Relaxed structures: Fm-3m Al(111) on Cmcm TaB(111)

12 cells of Al(111) on 4 of TaB(111), with [10-1] along [11-2]; the film is strained by +0.5% and −1.5% in the plane and +0.6% along its normal. The learned potential PET-MAD placed the film on the substrate, for up to three pairs of terminations. DFT then relaxed up to 6 Å on each side of the interface, with the rest of the substrate held and the rest of the film rigid, and the same atoms of each slab alone.

The interface (Al72B48Ta48), relaxed in r2SCAN+rVV10:
168
Lattice="3.3637 4.4779 0 -11.4433 8.9559 0 0 0 38.4" pbc="T T F"
B -3.312 3.885 6.59
B 1.231 3.885 6.59
B -9.034 8.363 6.59
B -4.491 8.363 6.59
Ta -5.591 4.509 6.732
Ta -1.048 4.509 6.732
Ta -11.312 8.987 6.732
Ta -6.77 8.987 6.732
Ta -2.131 1.805 7.177
B 0.141 2.53 7.165
Ta -7.853 6.283 7.177
Ta -3.31 6.283 7.177
B -5.58 7.008 7.165
B -1.038 7.008 7.165
Ta -9.032 10.761 7.177
B -6.759 11.486 7.165
B -0.965 3.244 8.696
B -6.687 7.722 8.696
B -2.144 7.722 8.696
B -7.866 12.2 8.696
Ta -3.237 3.955 8.909
Ta 1.306 3.955 8.909
Ta -8.958 8.433 8.909
Ta -4.416 8.433 8.909
Ta 0.211 1.232 9.317
Ta -5.511 5.71 9.317
Ta -0.968 5.71 9.317
Ta -6.69 10.188 9.317
B -2.062 1.944 9.514
B -7.784 6.422 9.514
B -3.241 6.422 9.514
B -8.963 10.9 9.514
B -3.162 2.656 10.892
B 1.38 2.656 10.892
B -8.884 7.134 10.892
B -4.341 7.134 10.892
Ta -0.891 3.373 11.074
Ta -6.613 7.851 11.074
Ta -2.07 7.851 11.074
Ta -7.792 12.329 11.074
Ta -3.164 5.127 11.526
Ta 1.379 5.127 11.526
Ta -8.886 9.605 11.526
Ta -4.343 9.605 11.526
B 0.286 1.364 11.714
B -5.435 5.842 11.714
B -0.893 5.842 11.714
B -6.614 10.32 11.714
B -0.806 2.087 13.076
B -6.528 6.565 13.076
B -1.985 6.565 13.076
B -7.707 11.043 13.076
Ta -3.077 2.802 13.263
Ta 1.465 2.802 13.263
Ta -8.799 7.28 13.263
Ta -4.256 7.28 13.263
Ta -5.347 4.551 13.711
Ta -0.809 4.552 13.708
Ta -11.068 9.031 13.717
Ta -6.529 9.033 13.709
B -3.075 5.272 13.901
B 1.466 5.27 13.897
B -8.798 9.753 13.905
B -4.256 9.753 13.892
B -4.17 5.985 15.28
B 0.37 5.982 15.275
B -9.892 10.464 15.305
B -5.353 10.468 15.277
Ta -0.724 2.214 15.461
Ta -6.447 6.698 15.455
Ta -1.898 6.698 15.475
Ta -7.623 11.178 15.476
Ta -2.992 3.977 15.908
Ta 1.553 3.966 15.897
Ta -4.167 8.449 15.883
Ta -8.71 8.457 15.912
B -5.253 4.694 16.086
B -0.717 4.697 16.073
B -10.973 9.171 16.096
B -6.439 9.174 16.071
B -0.634 0.882 17.447
B -6.355 5.371 17.426
B -1.815 5.408 17.508
B -7.538 9.889 17.495
Ta -4.127 6.146 17.664
Ta 0.446 6.099 17.665
Ta -9.837 10.603 17.739
Ta -5.275 10.584 17.655
Ta -0.683 3.369 18.011
Ta -6.383 7.869 18.031
Ta -1.81 7.869 18.1
Ta -7.516 12.348 18.091
B 1.62 4.013 18.213
B -4.076 8.553 18.177
B -2.891 4.131 18.251
B -8.6 8.596 18.268
Al -6.366 5.552 19.65
Al -0.982 0.927 19.713
Al -6.941 9.841 19.798
Al -1.069 5.364 19.857
Al -2.631 2.927 20.148
Al -8.299 7.324 20.119
Al -3.766 5.28 20.207
Al -4.736 7.834 20.189
Al -9.875 9.398 20.299
Al 0.414 3.103 20.379
Al -8.462 11.79 20.51
Al -2.089 7.665 20.72
Al -4.532 10.158 22.354
Al -1.21 2.446 22.546
Al 0.444 4.734 22.491
Al -2.291 5.061 22.485
Al -5.178 5.335 22.532
Al -6.261 7.949 22.535
Al 1.497 2.056 22.65
Al 3.166 4.351 22.645
Al -8.933 8.311 22.582
Al -7.225 10.547 22.566
Al -0.553 7.271 22.716
Al -3.571 7.566 22.727
Al -0.028 1.389 24.912
Al 1.653 3.628 24.912
Al -1.095 4.001 24.912
Al -3.843 4.374 24.912
Al 0.587 6.24 24.912
Al -2.161 6.613 24.912
Al -4.909 6.986 24.912
Al -7.657 7.359 24.912
Al -3.227 9.225 24.912
Al -5.975 9.598 24.912
Al -8.724 9.972 24.912
Al -7.042 12.21 24.912
Al 0.177 3.006 27.221
Al -2.571 3.379 27.221
Al 1.859 5.245 27.221
Al -0.889 5.618 27.221
Al -3.638 5.991 27.221
Al -6.386 6.364 27.221
Al -1.956 8.23 27.221
Al -4.704 8.603 27.221
Al -7.452 8.976 27.221
Al -10.2 9.35 27.221
Al -5.77 11.215 27.221
Al -8.518 11.588 27.221
Al 1.436 2.001 29.526
Al -1.312 2.374 29.526
Al 3.118 4.24 29.526
Al 0.37 4.613 29.526
Al -2.378 4.987 29.526
Al -5.126 5.36 29.526
Al -0.696 7.225 29.526
Al -3.444 7.599 29.526
Al -6.192 7.972 29.526
Al -8.941 8.345 29.526
Al -4.511 10.211 29.526
Al -7.259 10.584 29.526
Al -0.046 1.37 31.852
Al 1.636 3.609 31.852
Al -1.112 3.982 31.852
Al -3.86 4.355 31.852
Al 0.57 6.221 31.852
Al -2.179 6.594 31.852
Al -4.927 6.967 31.852
Al -7.675 7.34 31.852
Al -3.245 9.206 31.852
Al -5.993 9.579 31.852
Al -8.741 9.953 31.852
Al -7.059 12.191 31.852

The strained slab of Fm-3m Al(111) alone (Al72), relaxed in r2SCAN+rVV10:
72
Lattice="3.3637 4.4779 0 -11.4433 8.9559 0 0 0 25.6" pbc="T T F"
Al 0.246 2.994 7.015
Al -2.502 3.368 7.015
Al 1.928 5.233 7.015
Al -0.82 5.606 7.015
Al -3.568 5.98 7.015
Al -6.316 6.353 7.015
Al -1.886 8.219 7.015
Al -4.634 8.592 7.015
Al -7.382 8.965 7.015
Al -10.131 9.338 7.015
Al -5.701 11.204 7.015
Al -8.449 11.577 7.015
Al -1.236 2.364 9.341
Al 0.446 4.603 9.341
Al -2.302 4.976 9.341
Al -5.05 5.35 9.341
Al -0.62 7.215 9.341
Al -3.369 7.588 9.341
Al -6.117 7.962 9.341
Al -8.865 8.335 9.341
Al -4.435 10.201 9.341
Al -7.183 10.574 9.341
Al -9.931 10.947 9.341
Al -8.249 13.186 9.341
Al 0.023 1.359 11.645
Al 1.705 3.598 11.645
Al -1.043 3.971 11.645
Al -3.791 4.345 11.645
Al 0.639 6.21 11.645
Al -2.109 6.583 11.645
Al -4.857 6.957 11.645
Al -7.605 7.33 11.645
Al -3.175 9.196 11.645
Al -5.924 9.569 11.645
Al -8.672 9.942 11.645
Al -6.99 12.181 11.645
Al 0.229 2.976 13.955
Al -2.52 3.349 13.955
Al 1.91 5.215 13.955
Al -0.838 5.588 13.955
Al -3.586 5.962 13.955
Al -6.334 6.335 13.955
Al -1.904 8.2 13.955
Al -4.652 8.574 13.955
Al -7.4 8.947 13.955
Al -10.148 9.32 13.955
Al -5.718 11.186 13.955
Al -8.467 11.559 13.955
Al -1.26 2.345 16.259
Al 0.422 4.584 16.259
Al -2.326 4.957 16.259
Al -5.074 5.33 16.259
Al -0.644 7.196 16.259
Al -3.392 7.569 16.259
Al -6.141 7.942 16.259
Al -8.889 8.315 16.259
Al -4.459 10.181 16.259
Al -7.207 10.554 16.259
Al -9.955 10.928 16.259
Al -8.273 13.166 16.259
Al 0.006 1.34 18.585
Al 1.688 3.579 18.585
Al -1.061 3.952 18.585
Al -3.809 4.325 18.585
Al 0.621 6.191 18.585
Al -2.127 6.564 18.585
Al -4.875 6.938 18.585
Al -7.623 7.311 18.585
Al -3.193 9.177 18.585
Al -5.941 9.55 18.585
Al -8.69 9.923 18.585
Al -7.008 12.162 18.585
